Relaxed structures: amorphous Si49Al29Ca22 oxide

A learned potential made each cell by melting and quenching, and DFT then relaxed it at 0 K.

A cell of the glass, with its volume free (Al12Ca8O64Si19), relaxed in r2SCAN+rVV10:
103
Lattice="11.3029 0 0 0 11.3029 0 0 0 11.3029" pbc="T T T"
O 10.538 1.675 0.031
O 4.468 9.442 0.13
O 5.182 3.989 0.394
O 7.898 1.139 0.645
O 8.667 3.982 0.617
O 6.939 10.056 0.687
O 3.432 6.328 0.794
O 0.63 10.761 0.759
Al 1.361 9.172 0.916
O 9.403 6.612 1.135
Si 10.029 8.067 1.101
Si 5.639 9.329 1.224
Si 11.139 0.77 1.305
O 5.524 1.585 1.43
O 6.023 7.725 1.399
O 3.18 2.731 1.534
Si 4.768 3.034 1.623
Al 8.551 5.26 1.69
O 0.216 8.133 1.787
Si 7.033 1.309 2.041
O 9.124 9.067 1.958
O 0.844 1.779 2.12
O 2.72 8.594 2.095
O 2.875 0.13 2.187
O 10.026 0.331 2.388
O 6.87 5.583 2.423
Si 2.404 1.623 2.464
Al 3.127 6.88 2.466
O 5.075 9.676 2.712
O 7.54 2.564 2.841
Si 6.099 6.977 2.833
Al 8.81 10.502 2.843
O 7.262 0.031 2.997
O 5.171 3.692 3.024
Al 3.393 10.102 3.186
O 8.757 4.677 3.432
O 4.619 6.598 3.373
Al 6.937 4.023 3.503
O 2.217 5.843 3.531
O 2.828 2.096 4.017
O 6.83 7.82 4.014
Ca 11.299 8.799 4.025
O 11.183 4.991 4.149
O 9.594 7.087 4.215
Si 9.692 5.484 4.445
O 2.076 9.754 4.406
Ca 3.845 4.506 4.544
O 8.805 9.804 4.498
O 4.22 11.148 4.517
Ca 6.186 10.237 4.717
Si 1.163 5.759 4.753
Al 8.341 8.121 4.787
Si 3.517 1.12 5.175
O 6.529 3.975 5.205
O 0.83 7.163 5.425
O 4.753 2.02 5.776
O 1.826 4.657 5.81
Si 1.716 10.294 5.93
O 9.26 5.177 5.968
O 0.087 10.076 6.018
O 2.28 0.559 6.092
Si 5.764 3.164 6.345
O 8.227 8.176 6.519
Ca 9.119 10.595 6.668
O 4.596 4.211 6.851
O 6.556 10.827 6.905
O 2.328 9.424 7.148
Si 1.438 4.52 7.44
O 6.797 2.714 7.538
Si 9.768 5.174 7.492
Ca 0.66 8.045 7.495
O 9.241 1.293 7.601
O 0.07 5.46 7.609
O 5.026 6.654 7.614
O 1.215 3.089 8.046
Si 4.239 5.321 8.006
O 9.337 3.773 8.109
O 2.606 5.516 8.051
Si 8.484 7.851 8.079
Si 8.341 2.478 8.17
Si 5.635 10.921 8.244
O 9.095 6.377 8.304
O 4.401 0.688 8.445
O 9.751 8.898 8.384
O 4.913 9.46 8.542
Al 5.522 7.856 8.788
Ca 11.205 1.478 8.913
O 7.231 8.067 9.013
Ca 2.822 10.33 9.145
O 0.328 10.47 9.172
O 4.617 4.56 9.388
O 6.553 0.123 9.519
Ca 5.547 2.272 9.74
O 8.041 2.387 9.749
Si 10.314 9.742 9.752
O 9.188 10.798 10.127
O 4.735 7.061 10.177
O 2.07 8.612 10.694
Al 7.63 11.05 10.794
Al 4.537 5.437 10.939
O 10.37 8.557 10.862
Al 3.59 7.953 11.221
Al 8.93 2.455 11.292

A cell of the glass, with its volume free (Al10Ca9O62Si19), relaxed in r2SCAN+rVV10:
100
Lattice="11.0611 0 0 0 11.0611 0 0 0 11.0611" pbc="T T T"
O 1.961 3.097 0.064
Si 2.957 1.752 0.172
Al 10.754 8.154 0.364
Si 9.905 10.907 0.385
O 1.406 8.243 0.457
O 7.124 2.109 0.638
Ca 8.248 4.457 0.609
O 9.567 9.382 0.894
Al 5.67 3.064 1.107
Si 0.312 5.352 1.189
O 10.374 4.114 1.448
O 10.488 6.727 1.439
O 2.448 1.254 1.637
O 9.985 0.863 1.695
Ca 7.312 8.903 1.674
O 4.79 0.073 2.026
O 1.56 5.287 2.22
O 6.664 4.336 2.25
Ca 0.621 2.497 2.361
O 7.643 6.741 2.403
O 4.549 2.923 2.476
Ca 1.758 7.718 2.633
Al 3.75 1.43 2.882
Si 9.389 0.388 3.143
Si 6.565 5.724 3.056
O 8.008 10.673 3.056
O 5.064 6.343 3.237
O 3.639 8.834 3.196
Si 4.65 10.103 3.22
Ca 3.388 4.654 3.457
Ca 9.485 6.653 3.649
O 5.979 9.307 3.762
O 10.552 10.56 3.856
O 9.365 1.789 3.993
O 2.51 2.434 4.045
O 0.16 8.017 4.23
O 4.043 0.194 4.29
Al 4.338 7.59 4.302
O 2.85 6.661 4.574
O 8.779 8.721 4.603
O 6.988 5.594 4.675
Al 7.393 9.877 4.714
Si 10.32 9.223 4.773
O 7.462 3.098 5.172
Si 8.406 1.802 5.334
O 9.341 5.044 5.412
O 7.594 0.429 5.477
Si 2.304 2.612 5.66
Si 7.742 4.603 5.69
O 1.949 10.193 5.799
O 0.742 2.666 5.943
O 4.623 8.158 5.919
Al 3.417 11.052 5.922
O 0.743 5.545 6.026
O 3.117 4.005 6.083
Al 2.087 6.657 6.135
O 6.93 9.341 6.418
O 10.535 9.663 6.367
O 3.11 1.563 6.597
O 9.218 1.824 6.731
Si 10.379 5.394 6.658
Si 5.417 9.123 6.93
Si 1.036 9.494 6.907
O 4.65 10.571 7.03
O 1.393 7.943 7.052
Al 10.759 2.447 7.297
O 7.519 4.661 7.273
O 3.105 6.144 7.522
O 9.773 6.673 7.455
Si 3.256 4.563 7.619
O 10.202 4.132 7.723
Ca 8.201 10.833 7.716
O 4.627 4.058 8.404
O 1.299 9.962 8.428
O 5.404 8.697 8.493
O 0.158 1.492 8.584
O 2.051 3.994 8.608
Al 8.594 4.246 8.582
Ca 4.602 1.351 8.652
O 7.883 7.967 8.858
O 6.762 1.062 9.043
Si 9.215 7.038 8.953
O 5.747 6.31 9.231
Al 1.083 0.337 9.386
Ca 1.864 7.784 9.391
Si 6.338 7.812 9.486
O 8.473 2.965 9.711
O 8.794 5.628 9.666
O 10.409 7.787 9.735
Si 5.013 4.994 9.76
O 2.678 0.831 9.925
Si 2.09 4.41 10.193
Si 7.669 1.639 10.251
O 8.736 0.372 10.447
O 3.483 5.276 10.375
O 0.879 5.387 10.661
O 0.277 10.89 10.813
O 5.944 4.321 10.851
O 4.477 2.205 10.991
O 6.297 8.28 10.98

A cell of the glass, with its volume free (Al12Ca8O64Si19), relaxed in r2SCAN+rVV10:
103
Lattice="11.1965 0 0 0 11.1965 0 0 0 11.1965" pbc="T T T"
Al 3.878 7.423 0.137
O 6.847 3.179 0.216
O 2.237 4.183 0.155
O 7.304 8.212 0.267
Si 1.518 8.308 0.337
O 1.313 0.844 0.646
Al 8.84 7.758 0.917
O 2.873 8.953 0.955
Si 9.108 10.953 1.115
O 7.536 0.15 1.184
O 4.477 4.073 1.399
O 0.751 7.426 1.512
O 9.438 9.418 1.67
O 9.665 3.479 1.803
Al 6.11 3.559 1.798
O 4.098 6.764 1.787
O 9.001 6.475 1.996
O 9.949 0.595 2.224
Si 1.559 0.825 2.227
Si 6.584 0.465 2.486
O 5.792 1.936 2.463
Ca 2.288 4.088 2.511
O 3.105 0.794 2.625
Al 8.857 4.89 2.575
O 0.884 2.219 2.809
Al 10.332 2.252 2.832
O 7.22 4.317 2.874
O 1.026 10.621 2.888
O 5.357 10.764 2.878
Ca 3.431 9.714 3.018
Si 0.852 7.343 3.128
Al 10.622 9.979 3.135
Si 3.904 6.888 3.36
Al 4.413 1.41 3.584
O 0.62 5.783 3.635
O 2.408 7.632 3.589
O 7.573 0.695 3.728
O 10.975 8.365 3.748
O 3.623 2.965 3.972
O 3.798 5.426 4.058
O 4.953 7.841 4.079
O 9.503 4.795 4.243
O 9.613 2.089 4.404
O 9.677 10.525 4.537
Si 8.84 0.696 4.694
Si 10.856 5.339 4.938
Si 4.151 4.125 4.989
Ca 7.704 3.685 5.087
O 4.815 0.925 5.237
Ca 8.902 8.552 5.414
O 5.591 3.719 5.531
O 6.643 9.88 5.563
Al 5.491 8.351 5.68
O 0.458 4.302 5.849
O 10.389 6.65 5.776
O 4.26 9.638 6.038
Si 5.387 10.806 6.043
O 7.123 7.476 6.094
O 8.259 0.95 6.191
O 3.263 4.177 6.342
Al 1.684 3.958 7.036
O 4.962 7.101 7.08
Ca 4.427 2.288 7.239
Si 10.962 7.286 7.216
O 1.323 7.394 7.24
O 7.111 5.257 7.297
O 10.048 8.625 7.348
O 10.551 1.45 7.401
O 8.647 3.24 7.404
Si 6.515 6.782 7.418
O 5.673 0.325 7.51
Si 8.968 1.614 7.48
O 1.863 2.227 7.529
Si 7.699 4.203 8.332
O 10.333 6.188 8.291
Si 0.648 1.595 8.399
Ca 3.036 6.779 8.398
O 1.784 4.775 8.57
O 8.29 0.962 8.775
O 6.499 3.232 8.811
Al 6.699 0.128 8.92
O 6.953 7.238 8.918
O 0.848 0.153 9.064
Ca 9.58 9.417 9.294
O 7.181 9.722 9.36
O 0.229 2.654 9.604
O 8.53 4.824 9.587
Si 9.83 5.923 9.782
Al 1.064 4.206 10.028
O 5.854 1.03 10.124
O 4.372 3.17 10.147
Si 6.525 8.376 10.064
Si 5.898 2.607 10.224
O 4.946 8.371 10.292
O 4.275 5.801 10.485
O 2.203 7.287 10.487
O 9.561 7.335 10.516
O 10.795 4.961 10.641
Al 0.491 11.067 10.722
O 9.835 0.077 10.9
Ca 9.408 2.941 10.857
O 0.447 9.337 10.891
Si 3.85 4.399 11.117

A cell of the glass, with its volume free (Al10Ca9O60Si18), relaxed in r2SCAN+rVV10:
97
Lattice="10.9237 0 0 0 10.9237 0 0 0 10.9237" pbc="T T T"
Si 8.87 8.436 0.017
O 6.76 1.642 0.06
Al 3.42 3.222 0.27
O 3.008 1.54 0.515
Si 10.071 5.771 0.803
Si 2.595 8.406 0.807
O 9.612 7.314 0.949
Si 1.486 1.132 1.037
O 0.498 2.382 1.041
O 8.002 9.369 0.995
Al 2.195 5.374 1.069
O 3.026 6.869 1.076
O 6.775 6.647 1.244
O 1.053 8.65 1.15
O 0.537 5.42 1.561
O 3.546 9.472 1.582
Si 6.565 1.315 1.664
O 9.006 4.878 1.679
O 5.384 0.223 1.813
O 3.279 4.136 1.819
Ca 5.717 8.848 1.775
O 7.955 0.822 2.323
O 6.054 2.71 2.333
O 1.629 0.196 2.374
Al 3.689 0.179 2.535
Al 7.773 5.872 2.455
Al 8.429 10.085 2.547
Al 0.823 9.518 2.63
Ca 10.578 3.452 2.789
O 3.423 1.845 3.091
O 10.077 9.766 3.21
Si 3.139 3.372 3.313
O 6.702 4.957 3.44
O 7.232 9.11 3.449
Si 5.993 3.545 3.712
O 1.695 3.811 3.836
O 8.506 6.772 3.772
O 1.733 8.664 3.832
O 4.023 10.454 4.111
O 4.432 3.927 4.19
Si 7.735 8.01 4.567
O 10.127 0.814 4.85
O 6.7 2.94 5.008
O 9.808 3.583 4.99
Al 10.012 9.996 5.09
O 6.572 7.292 5.407
Si 1.963 8.315 5.365
O 8.801 8.819 5.438
Ca 7.851 4.995 5.488
Si 10.076 2.159 5.732
Ca 1.03 4.757 5.723
O 2.228 6.776 5.745
Si 3.868 10.604 5.667
O 0.511 8.987 5.956
O 3.179 9.16 6.121
Ca 4.669 6.665 6.178
O 2.923 0.908 6.303
O 5.292 0.027 6.366
O 0.658 2.37 6.359
Ca 5.162 2.667 6.534
O 2.963 3.535 6.783
O 9.006 1.882 6.936
Si 2.121 2.154 7.028
O 5.974 4.853 7.097
O 9.781 10.252 7.169
Si 10.831 8.98 7.53
Si 8.978 0.589 7.927
O 0.481 4.868 7.938
O 8.476 5.219 7.853
O 10.363 7.506 7.907
Al 5.86 10.758 7.994
O 7.529 0.045 8.259
Si 6.997 4.724 8.349
O 4.005 6.949 8.321
Ca 2.697 5.113 8.462
Al 10.054 5.859 8.455
O 0.975 9.76 8.456
O 1.939 1.919 8.607
O 4.821 9.534 8.656
O 5.16 1.275 8.792
O 6.999 3.132 8.778
O 9.929 1.001 9.184
Si 4.262 8.166 9.306
Ca 2.997 0.091 9.386
Ca 0.224 3.113 9.64
O 6.471 5.484 9.683
Al 10.889 10.536 9.694
Si 5.959 2.334 9.769
O 7.892 7.594 9.941
O 9.823 9.28 10.029
O 2.923 8.661 10.116
O 10.086 5.338 10.17
O 4.831 3.366 10.259
O 2.244 4.375 10.5
O 5.336 7.782 10.49
Si 6.63 6.797 10.568
O 1.139 0.119 10.774

A cell of the glass, with its volume free (Al12Ca8O64Si19), relaxed in r2SCAN+rVV10:
103
Lattice="11.125 0 0 0 11.125 0 0 0 11.125" pbc="T T T"
O 10.208 7.129 0.029
O 8.084 0.154 0.087
Si 6.26 3.188 0.111
Ca 3.435 4.826 0.078
Ca 9.016 9.143 0.124
Si 1.245 1.502 0.571
Ca 1.202 7.704 0.568
O 4.745 2.978 0.696
Ca 9.64 3.546 0.95
O 4.266 9.492 1.147
O 7.416 3.05 1.189
O 2.528 0.678 1.31
O 1.745 5.554 1.394
O 10.715 9.489 1.483
Al 3.998 1.767 1.676
O 0.229 2.041 1.688
O 5.351 0.666 1.924
Ca 7.641 1.054 2.285
Si 4.911 10.308 2.414
O 1.91 8.903 2.543
Al 2.039 10.634 2.61
O 10.659 4.725 2.696
O 8.576 8.633 2.742
Si 1.013 5.367 2.799
Si 9.915 9.562 2.869
O 9.249 2.556 3.083
O 6.127 9.638 3.148
O 7.948 5.196 3.227
O 9.471 11.092 3.209
Al 10.616 1.385 3.346
O 3.436 2.287 3.27
O 0.735 6.82 3.469
O 3.662 10.678 3.478
O 0.976 0.368 3.633
Al 9.278 4.209 3.634
O 5.414 4.411 3.594
Al 7.163 8.383 3.748
O 1.909 4.58 3.91
Si 1.185 8.287 3.866
O 6.14 6.958 3.955
Si 6.599 5.393 4.065
O 10.862 9.059 4.148
Al 4.361 3.343 4.408
Al 3.503 0.972 4.602
O 2.097 8.56 5.156
O 10.503 1.689 5.26
O 4.82 1.878 5.294
O 9.423 4.184 5.382
O 7.476 8.544 5.477
Si 2.007 4.626 5.551
O 6.874 5.179 5.696
O 3.527 4.095 5.797
Ca 0.247 10.71 5.771
O 2.387 0.639 5.899
Si 10.496 3.082 6.059
O 0.883 3.596 6.112
O 7.779 11.093 6.143
O 1.704 6.029 6.188
Ca 5.798 7.184 6.442
O 7.211 2.574 6.672
Al 8.004 4.133 6.688
Al 2.065 7.629 6.651
Si 7.787 9.557 6.694
Si 7.27 1.077 7.24
O 9.318 9.255 7.209
O 0.667 8.349 7.378
Si 2.618 0.282 7.466
Ca 4.839 2.867 7.477
O 9.651 3.217 7.468
O 3.605 7.481 7.524
O 3.704 10.253 7.6
O 5.778 0.77 7.753
O 6.568 9.293 7.762
O 1.15 10.941 7.984
Si 10.4 8.439 8.136
O 7.467 4.82 8.231
O 2.972 1.622 8.352
O 8.244 0.738 8.521
O 9.81 6.976 8.504
Al 5.222 10.379 8.481
O 0.792 3.083 8.847
O 5.516 6.462 8.771
Al 10.248 3.302 9.103
O 3.432 3.971 9.081
Si 4.083 7.28 9.07
Si 2.309 2.855 9.245
Si 6.76 5.609 9.422
O 10.629 9.31 9.506
Al 0.904 10.374 9.63
O 4.68 8.711 9.662
O 6.697 2.195 10.01
O 9.911 4.766 10.009
Si 9.516 6.324 9.984
Si 8.095 1.278 10.062
O 4.644 11.06 10.092
O 9.386 2.267 10.213
O 7.869 6.556 10.16
O 3.075 6.758 10.172
O 2.282 9.587 10.47
O 0.543 0.586 10.624
O 6.057 4.693 10.572
Si 3.895 9.782 10.69
O 2.168 2.641 10.928

A cell of the glass, with its volume free (Al10Ca9O62Si19), relaxed in r2SCAN+rVV10:
100
Lattice="10.8264 0 0 0 10.8264 0 0 0 10.8264" pbc="T T T"
Ca 2.324 7.097 0.135
O 3.139 3.658 0.294
Al 1.044 0.506 0.365
Al 10.055 4.817 0.408
O 9.578 6.512 0.437
O 0.806 2.211 0.615
Al 5.648 7.712 0.604
O 0.975 4.903 0.699
O 8.83 1.387 0.815
Si 1.672 3.468 1.012
O 5.836 3.213 1.245
Ca 7.535 10.013 1.314
O 5.613 0.353 1.469
O 4.146 7.641 1.581
O 9.375 3.862 1.655
Ca 4.761 5.107 1.677
O 7.097 7.682 1.66
O 0.792 10.46 1.834
Al 8.781 7.238 1.861
O 9.587 8.817 1.921
Si 9.172 2.355 2.151
O 1.402 7.929 2.248
Si 0.266 9.095 2.49
O 2.125 3.272 2.554
Si 4.78 0.523 2.848
Si 6.263 3.057 2.782
O 7.712 2.311 2.927
Al 3.013 7.55 2.919
O 3.228 0.424 3.011
O 3.014 5.758 3.106
O 10.109 1.657 3.205
O 9.39 6.439 3.295
O 6.118 4.511 3.476
O 5.384 1.909 3.594
Si 2.242 4.453 3.657
Ca 1.265 1 3.848
O 0.709 4.805 3.943
O 5.525 10.19 3.863
O 0.131 9.335 4.106
Si 10.136 5.489 4.326
O 3.54 8.312 4.335
Ca 7.381 0.752 4.574
O 3.15 3.628 4.708
O 9.03 4.37 4.787
Si 4.734 9.174 4.915
O 8.56 9.765 5.329
Ca 6.697 5.592 5.359
O 5.951 8.216 5.419
Si 10.222 9.796 5.497
O 10.601 6.19 5.742
O 0.06 0.342 5.899
O 8.148 2.227 5.963
Si 9.273 3.383 6.086
Si 3.906 3.459 6.126
O 4.086 10.107 6.103
O 5.527 3.671 6.239
Al 7.405 8.718 6.239
O 8.232 7.174 6.286
O 6.001 0.97 6.548
O 10.789 3.117 6.468
O 3.558 1.923 6.613
O 10.477 8.639 6.673
Si 9.781 7.151 6.75
Si 4.492 0.592 6.938
O 3.137 4.703 6.879
Al 6.709 2.508 6.981
O 8.565 4.25 7.302
O 2.455 7.213 7.328
Si 3.474 6.054 7.762
O 7.01 9.372 7.771
Ca 0.595 1.34 7.857
Ca 0.595 4.726 7.925
O 5.076 6.166 7.87
O 1.934 10.238 8.105
O 9.99 6.57 8.213
Al 1.789 8.477 8.354
O 4.393 0.315 8.568
O 7.02 2.675 8.664
O 1.962 3.042 8.799
Si 8.394 3.733 8.908
O 9.308 2.124 8.964
O 4.7 3.742 9.172
O 2.78 5.51 9.216
Al 5.763 5.241 9.277
Si 7.339 9.384 9.318
Si 3.124 10.321 9.264
Si 3.124 3.868 9.491
O 7.433 4.929 9.521
O 3.261 8.719 9.504
O 9.835 4.313 9.602
O 0.735 7.967 9.667
O 8.627 8.543 9.728
Al 9.904 7.425 9.755
O 7.771 0.094 9.854
O 10.573 0.173 10.006
Si 9.17 0.977 10.079
Ca 5.627 1.771 10.39
O 6.142 9.039 10.362
O 2.653 0.347 10.525
O 5.283 6.196 10.645
